Relaxed structures from a DFT study of the reaction P (adatom) + Si (top layer) → P (top layer) + Si (adatom) (incorporation of an adatom) on clean Si(001)-2×1, strained by −3.0% in its plane

They can include metastable forms and reference structures, such as a clean host or a free molecule. Learned potentials proposed many of the starting structures, and made any amorphous part.

A slab (H32PSi112, net moment 1 μB), relaxed in r2SCAN+rVV10 with the first 64 atoms held:
145
Lattice="14.9135 0 0 0 14.9135 0 0 0 22.5" pbc="T T F"
H 1.864 0.753 6
H 5.593 0.753 6
H 9.321 0.753 6
H 13.049 0.753 6
H 1.864 2.975 6
H 5.593 2.975 6
H 9.321 2.975 6
H 13.049 2.975 6
H 1.864 4.482 6
H 5.593 4.482 6
H 9.321 4.482 6
H 13.049 4.482 6
H 1.864 6.704 6
H 5.593 6.704 6
H 9.321 6.704 6
H 13.049 6.704 6
H 1.864 8.21 6
H 5.593 8.21 6
H 9.321 8.21 6
H 13.049 8.21 6
H 1.864 10.432 6
H 5.593 10.432 6
H 9.321 10.432 6
H 13.049 10.432 6
H 1.864 11.938 6
H 5.593 11.938 6
H 9.321 11.938 6
H 13.049 11.938 6
H 1.864 14.16 6
H 5.593 14.16 6
H 9.321 14.16 6
H 13.049 14.16 6
Si 1.864 1.864 6.993
Si 5.593 1.864 6.993
Si 9.321 1.864 6.993
Si 13.049 1.864 6.993
Si 1.864 5.593 6.993
Si 5.593 5.593 6.993
Si 9.321 5.593 6.993
Si 13.049 5.593 6.993
Si 1.864 9.321 6.993
Si 5.593 9.321 6.993
Si 9.321 9.321 6.993
Si 13.049 9.321 6.993
Si 1.864 13.049 6.993
Si 5.593 13.049 6.993
Si 9.321 13.049 6.993
Si 13.049 13.049 6.993
Si 0 1.864 8.38
Si 3.728 1.864 8.38
Si 7.457 1.864 8.38
Si 11.185 1.864 8.38
Si 0 5.593 8.38
Si 3.728 5.593 8.38
Si 7.457 5.593 8.38
Si 11.185 5.593 8.38
Si 0 9.321 8.38
Si 3.728 9.321 8.38
Si 7.457 9.321 8.38
Si 11.185 9.321 8.38
Si 0 13.049 8.38
Si 3.728 13.049 8.38
Si 7.457 13.049 8.38
Si 11.185 13.049 8.38
Si 7.451 7.467 9.74
Si 3.781 0.002 9.78
Si 7.422 0.006 9.78
Si 11.239 -0.001 9.771
Si 14.902 0.002 9.782
Si 3.743 3.732 9.773
Si 7.405 3.719 9.756
Si 11.192 3.723 9.759
Si 14.848 3.726 9.77
Si 3.775 7.456 9.761
Si 11.249 7.458 9.751
Si 14.898 7.46 9.766
Si 3.757 11.178 9.777
Si 7.398 11.186 9.773
Si 11.208 11.188 9.76
Si 14.873 11.179 9.783
Si 9.351 7.457 11.036
Si 1.892 0.013 11.103
Si 9.336 0.006 11.071
Si 1.831 3.701 11.075
Si 9.294 3.716 11.067
Si 1.882 7.433 11.079
Si 1.862 11.16 11.101
Si 9.307 11.196 11.062
Si 5.585 3.711 11.223
Si 13.002 3.703 11.23
Si 5.63 7.498 11.185
Si 13.069 7.455 11.228
Si 13.022 11.195 11.238
Si 13.069 14.907 11.249
Si 5.602 0.032 11.275
Si 5.573 11.191 11.266
Si 1.776 5.568 12.436
Si 9.264 5.6 12.387
Si 9.303 9.316 12.387
Si 1.872 13.038 12.444
Si 9.316 13.054 12.433
Si 1.884 1.876 12.486
Si 9.302 1.863 12.45
Si 1.907 9.271 12.477
Si 5.668 5.628 12.552
Si 13.007 5.582 12.63
Si 13.051 9.321 12.65
Si 5.543 1.9 12.732
Si 13.033 1.852 12.683
Si 5.632 9.309 12.686
Si 13.046 13.044 12.691
Si 5.588 13.066 12.685
Si 3.696 5.623 13.746
Si 7.555 5.608 13.949
Si 11.048 5.601 13.907
Si 11.082 9.29 13.926
Si 11.084 1.732 14.001
Si 0.069 1.974 13.979
Si 7.515 2.012 13.999
Si 14.903 5.379 13.973
Si 3.708 9.213 14.034
Si 7.607 9.323 13.955
Si 0.074 9.434 13.971
Si 0.094 12.927 13.984
Si 7.54 12.935 13.981
Si 3.647 13.201 14.004
Si 11.088 13.175 13.991
Si 3.595 1.916 14.085
Si 0.983 0.004 14.738
Si 8.425 0.02 14.748
Si 10.102 3.678 14.734
Si 0.801 7.386 14.679
Si 10.134 11.22 14.734
Si 2.768 11.207 14.76
Si 10.242 7.445 15.076
Si 2.811 3.864 15.203
P 7.951 7.461 15.242
Si 3.058 7.328 15.31
Si 3.179 0.052 15.51
Si 0.437 3.7 15.548
Si 7.899 3.819 15.479
Si 7.936 11.128 15.472
Si 0.552 11.172 15.508
Si 10.633 14.908 15.528
Si 4.315 5.442 16.053
